Relaxed structures: F-43m LiZnN(110) on P42/mnm SnO2(110)

4 cells of LiZnN(110) on 3 of SnO2(110), with [1-10] along [1-10]; the film is strained by −1.1% and −2.2% in the plane and +1.2% along its normal. The learned potential PET-MAD placed the film on the substrate, for up to three pairs of terminations. DFT then relaxed up to 6 Å on each side of the interface, with the rest of the substrate held and the rest of the film rigid, and the same atoms of each slab alone.

The interface (52 Li, 52 N, 72 O, 36 Sn and 52 Zn atoms), relaxed in r2SCAN+rVV10:
264
Lattice="0 6.7203 0 -9.6145 0 0 0 0 56" pbc="T T F"
O -6.411 0 6.713
O -3.206 0 6.713
O -0.001 0 6.713
O -8.012 2.111 7.886
O -4.807 2.111 7.886
O -1.602 2.111 7.886
O -8.013 4.6 7.884
O -4.808 4.6 7.884
O -1.603 4.6 7.884
Sn -8.012 6.716 7.878
Sn -4.808 6.716 7.878
Sn -1.603 6.716 7.878
Sn -6.411 3.356 8.149
Sn -3.206 3.356 8.149
Sn -0.001 3.356 8.149
O -9.613 6.716 9.326
O -6.408 6.716 9.326
O -3.203 6.716 9.326
O -6.41 3.359 10.142
O -3.205 3.359 10.142
O -0.001 3.359 10.142
O -8.012 1.313 11.419
O -4.807 1.313 11.419
O -1.602 1.313 11.419
O -8.012 5.403 11.421
O -4.807 5.403 11.421
O -1.603 5.403 11.421
Sn -6.41 6.718 11.372
Sn -3.205 6.718 11.372
Sn 0 6.718 11.372
Sn -8.012 3.358 11.462
Sn -4.808 3.358 11.462
Sn -1.603 3.358 11.462
O -6.41 3.36 12.719
O -3.205 3.36 12.719
O 0 3.36 12.719
O -6.41 0 13.466
O -3.205 0 13.466
O 0 0 13.466
Sn -8.012 0 14.773
Sn -4.807 0 14.773
Sn -1.602 0 14.773
O -8.012 2.054 14.773
O -4.807 2.054 14.773
O -1.602 2.054 14.773
Sn -6.41 3.36 14.773
Sn -3.205 3.36 14.773
Sn 0 3.36 14.773
O -8.012 4.666 14.773
O -4.807 4.666 14.773
O -1.602 4.666 14.773
O -6.41 0 16.079
O -3.205 0 16.079
O 0 0 16.079
O -6.41 3.36 16.827
O -3.205 3.36 16.827
O 0 3.36 16.827
Sn -6.41 0 18.133
Sn -3.205 0 18.133
Sn 0 0 18.133
O -8.012 1.306 18.133
O -4.807 1.306 18.133
O -1.602 1.306 18.133
Sn -8.012 3.36 18.133
Sn -4.807 3.36 18.133
Sn -1.602 3.36 18.133
O -8.012 5.414 18.133
O -4.807 5.414 18.133
O -1.602 5.414 18.133
O -6.41 3.36 19.439
O -3.205 3.36 19.439
O 0 3.36 19.439
O -6.41 0 20.187
O -3.205 0 20.187
O 0 0 20.187
O -8.023 2.055 21.428
O -1.597 2.055 21.417
Sn -6.425 3.356 21.433
Sn -7.984 0.009 21.459
Sn -1.631 0.013 21.462
O -4.796 2.061 21.503
Sn -3.18 3.357 21.456
Sn -0.004 3.35 21.491
O -8.026 4.675 21.527
O -1.594 4.681 21.524
Sn -4.804 0.009 21.6
O -4.797 4.665 21.581
O -0.003 0.106 22.723
O -6.447 0.048 22.896
O -3.161 0.077 22.922
O -6.48 3.204 23.431
O -3.091 3.221 23.496
O -0.034 3.221 23.557
Sn -4.796 3.3 24.558
Sn -9.602 6.696 24.663
Sn -8.02 3.317 24.821
O -8.075 5.389 24.79
O -4.804 5.395 24.751
O -1.528 5.41 24.832
Sn -1.605 3.37 24.973
O -4.866 1.278 25.142
Sn -6.443 6.608 25.075
Sn -3.178 6.674 25.106
O -8.062 1.239 25.178
O -1.475 1.279 25.256
O -6.308 3.528 25.914
O -3.384 3.461 26.071
O -9.525 3.445 26.183
Li -4.76 4.979 26.626
Li -5.471 2.089 26.944
Li -0.477 1.896 27.096
N -3.238 6.276 27.19
N -6.514 6.236 27.337
Zn -6.928 4.381 27.75
Li -0.137 4.135 27.935
Zn -2.818 4.395 27.983
Zn -2.799 1.231 28.096
Zn -7.541 1 28.245
N -1.696 2.811 28.26
N -6.613 2.66 28.366
Zn -4.918 6.306 28.742
Zn -5.247 2.781 29.73
N -4.087 4.521 29.692
N -8.892 1.004 29.768
N -4.042 1.104 29.788
Zn -0.497 2.674 29.815
Li -2.886 2.831 29.843
Li -7.741 2.882 29.842
N -8.991 4.42 29.872
Li -7.558 5.903 29.865
Li -2.963 6.126 29.966
Zn -0.335 6.1 29.999
Li -5.384 0.886 31.308
Li -5.399 4.665 31.257
N -1.746 6.121 31.542
Zn -7.726 1.073 31.556
Zn -2.996 1.111 31.579
Li -0.577 1.098 31.608
N -1.766 2.75 31.589
N -6.554 2.759 31.574
Zn -7.764 4.416 31.638
Zn -3.004 4.426 31.577
Li -0.586 4.371 31.561
N -6.645 6.107 31.644
N -8.99 1.072 33.29
N -4.183 1.072 33.29
Li -7.794 2.752 33.29
Zn -5.392 2.752 33.29
Li -2.986 2.752 33.29
Zn -0.585 2.752 33.29
N -8.99 4.432 33.29
N -4.183 4.432 33.29
Li -7.794 6.112 33.29
Zn -5.392 6.112 33.29
Li -2.986 6.112 33.29
Zn -0.585 6.112 33.29
Zn -7.796 1.072 35.029
Li -5.39 1.072 35.029
Zn -2.989 1.072 35.029
Li -0.583 1.072 35.029
N -6.587 2.752 35.029
N -1.779 2.752 35.029
Zn -7.796 4.433 35.029
Li -5.39 4.432 35.029
Zn -2.989 4.433 35.029
Li -0.583 4.432 35.029
N -6.587 6.112 35.029
N -1.779 6.112 35.029
N -8.99 1.072 36.768
N -4.183 1.072 36.768
Li -7.794 2.752 36.768
Zn -5.392 2.752 36.768
Li -2.986 2.752 36.768
Zn -0.585 2.752 36.768
N -8.99 4.432 36.768
N -4.183 4.432 36.768
Li -7.794 6.112 36.768
Zn -5.392 6.112 36.768
Li -2.986 6.112 36.768
Zn -0.585 6.112 36.768
Zn -7.796 1.072 38.507
Li -5.39 1.072 38.507
Zn -2.989 1.072 38.507
Li -0.583 1.072 38.507
N -6.587 2.752 38.507
N -1.779 2.752 38.507
Zn -7.796 4.433 38.507
Li -5.39 4.432 38.507
Zn -2.989 4.433 38.507
Li -0.583 4.432 38.507
N -6.587 6.112 38.507
N -1.779 6.112 38.507
N -8.99 1.072 40.245
N -4.183 1.072 40.245
Li -7.794 2.752 40.246
Zn -5.392 2.752 40.245
Li -2.986 2.752 40.246
Zn -0.585 2.752 40.245
N -8.99 4.432 40.245
N -4.183 4.432 40.245
Li -7.794 6.112 40.246
Zn -5.392 6.112 40.245
Li -2.986 6.112 40.246
Zn -0.585 6.112 40.245
Zn -7.796 1.072 41.984
Li -5.39 1.072 41.984
Zn -2.989 1.072 41.984
Li -0.583 1.072 41.984
N -6.587 2.752 41.984
N -1.779 2.752 41.984
Zn -7.796 4.433 41.984
Li -5.39 4.432 41.984
Zn -2.989 4.433 41.984
Li -0.583 4.432 41.984
N -6.587 6.112 41.984
N -1.779 6.112 41.984
N -8.99 1.072 43.723
N -4.183 1.072 43.723
Li -7.794 2.752 43.723
Zn -5.392 2.752 43.723
Li -2.986 2.752 43.723
Zn -0.585 2.752 43.723
N -8.99 4.432 43.723
N -4.183 4.432 43.723
Li -7.794 6.112 43.723
Zn -5.392 6.112 43.723
Li -2.986 6.112 43.723
Zn -0.585 6.112 43.723
Zn -7.775 1.073 45.416
Zn -2.968 1.073 45.416
N -6.582 2.753 45.44
N -1.775 2.753 45.44
Zn -7.775 4.434 45.416
Zn -2.968 4.434 45.416
N -6.582 6.113 45.44
N -1.775 6.113 45.44
Li -5.378 1.071 45.483
Li -0.571 1.071 45.483
Li -5.378 4.431 45.483
Li -0.571 4.431 45.483
Li -7.835 2.754 47.082
Li -3.028 2.754 47.082
Li -7.835 6.114 47.082
Li -3.028 6.114 47.082
N -8.997 1.073 47.195
N -4.189 1.073 47.195
N -8.997 4.433 47.195
N -4.189 4.433 47.195
Zn -5.411 2.752 47.279
Zn -0.604 2.752 47.279
Zn -5.411 6.112 47.279
Zn -0.604 6.112 47.279
Zn -7.622 1.074 48.691
Zn -2.815 1.074 48.691
Zn -7.622 4.434 48.691
Zn -2.815 4.434 48.691
N -6.621 2.752 48.886
N -1.813 2.752 48.886
N -6.621 6.112 48.886
N -1.813 6.112 48.886
Li -5.45 1.073 49.326
Li -0.643 1.073 49.326
Li -5.45 4.433 49.326
Li -0.643 4.433 49.326

The strained slab of F-43m LiZnN(110) alone (52 Li, 52 N and 52 Zn atoms), relaxed in r2SCAN+rVV10:
156
Lattice="0 6.7203 0 -9.6145 0 0 0 0 35.84" pbc="T T F"
Li -5.443 1.059 7.072
Li -0.636 1.06 7.071
Li -5.441 4.419 7.075
Li -0.635 4.42 7.071
N -6.612 2.74 7.525
N -1.805 2.74 7.524
N -6.612 6.1 7.525
N -1.805 6.1 7.524
Zn -7.613 1.06 7.735
Zn -2.806 1.06 7.735
Zn -7.613 4.42 7.735
Zn -2.806 4.42 7.735
Zn -5.395 2.739 9.134
Zn -0.588 2.74 9.133
Zn -5.396 6.1 9.134
Zn -0.588 6.1 9.133
N -8.99 1.06 9.226
N -4.183 1.06 9.225
N -8.99 4.42 9.225
N -4.183 4.42 9.225
Li -7.83 2.74 9.338
Li -3.022 2.74 9.338
Li -7.83 6.1 9.338
Li -3.022 6.1 9.338
Li -5.374 1.06 10.926
Li -0.567 1.059 10.926
Li -5.374 4.42 10.926
Li -0.567 4.42 10.926
Zn -7.769 1.06 11.015
Zn -2.961 1.06 11.015
N -6.58 2.74 10.98
N -1.773 2.74 10.98
Zn -7.769 4.42 11.015
Zn -2.961 4.42 11.015
N -6.58 6.1 10.98
N -1.773 6.1 10.98
N -8.99 1.059 12.702
N -4.182 1.059 12.702
Li -7.793 2.74 12.703
Zn -5.392 2.74 12.702
Li -2.986 2.74 12.703
Zn -0.584 2.74 12.702
N -8.99 4.419 12.702
N -4.182 4.419 12.702
Li -7.793 6.1 12.703
Zn -5.392 6.1 12.702
Li -2.986 6.1 12.703
Zn -0.584 6.1 12.702
Zn -7.795 1.06 14.441
Li -5.389 1.059 14.441
Zn -2.988 1.06 14.441
Li -0.582 1.059 14.441
N -6.586 2.739 14.441
N -1.779 2.739 14.441
Zn -7.795 4.42 14.441
Li -5.389 4.42 14.441
Zn -2.988 4.42 14.441
Li -0.582 4.42 14.441
N -6.586 6.099 14.441
N -1.779 6.099 14.441
N -8.99 1.059 16.18
N -4.182 1.059 16.18
Li -7.793 2.74 16.18
Zn -5.392 2.74 16.18
Li -2.986 2.74 16.18
Zn -0.584 2.74 16.18
N -8.99 4.419 16.18
N -4.182 4.419 16.18
Li -7.793 6.1 16.18
Zn -5.392 6.1 16.18
Li -2.986 6.1 16.18
Zn -0.584 6.1 16.18
Zn -7.795 1.06 17.919
Li -5.389 1.059 17.919
Zn -2.988 1.06 17.919
Li -0.582 1.059 17.919
N -6.586 2.739 17.919
N -1.779 2.739 17.919
Zn -7.795 4.42 17.919
Li -5.389 4.42 17.919
Zn -2.988 4.42 17.919
Li -0.582 4.42 17.919
N -6.586 6.099 17.919
N -1.779 6.099 17.919
N -8.99 1.059 19.658
N -4.182 1.059 19.658
Li -7.793 2.74 19.658
Zn -5.392 2.74 19.658
Li -2.986 2.74 19.658
Zn -0.584 2.74 19.658
N -8.99 4.419 19.658
N -4.182 4.419 19.658
Li -7.793 6.1 19.658
Zn -5.392 6.1 19.658
Li -2.986 6.1 19.658
Zn -0.584 6.1 19.658
Zn -7.795 1.06 21.397
Li -5.389 1.059 21.397
Zn -2.988 1.06 21.397
Li -0.582 1.059 21.397
N -6.586 2.739 21.396
N -1.779 2.739 21.396
Zn -7.795 4.42 21.397
Li -5.389 4.42 21.397
Zn -2.988 4.42 21.397
Li -0.582 4.42 21.397
N -6.586 6.099 21.396
N -1.779 6.099 21.396
N -8.99 1.059 23.135
N -4.182 1.059 23.135
Li -7.793 2.74 23.136
Zn -5.392 2.74 23.135
Li -2.986 2.74 23.136
Zn -0.584 2.74 23.135
N -8.99 4.419 23.135
N -4.182 4.419 23.135
Li -7.793 6.1 23.136
Zn -5.392 6.1 23.135
Li -2.986 6.1 23.136
Zn -0.584 6.1 23.135
Zn -7.775 1.061 24.829
Zn -2.967 1.061 24.829
Zn -7.775 4.421 24.829
Zn -2.967 4.421 24.829
Li -5.378 1.059 24.896
Li -0.571 1.059 24.896
N -6.582 2.74 24.852
N -1.774 2.74 24.852
Li -5.378 4.419 24.896
Li -0.571 4.419 24.896
N -6.582 6.1 24.852
N -1.774 6.1 24.852
Li -7.835 2.741 26.495
Li -3.027 2.741 26.495
Li -7.835 6.101 26.495
Li -3.027 6.101 26.495
N -8.996 1.06 26.607
N -4.189 1.06 26.607
N -8.996 4.421 26.607
N -4.189 4.421 26.607
Zn -5.41 2.739 26.692
Zn -0.603 2.739 26.692
Zn -5.41 6.1 26.692
Zn -0.603 6.1 26.692
Zn -7.622 1.061 28.103
Zn -2.814 1.061 28.103
Zn -7.622 4.421 28.103
Zn -2.814 4.421 28.103
N -6.62 2.739 28.298
N -1.813 2.739 28.298
N -6.62 6.099 28.298
N -1.813 6.099 28.298
Li -5.449 1.06 28.738
Li -0.642 1.06 28.738
Li -5.449 4.42 28.738
Li -0.642 4.42 28.738
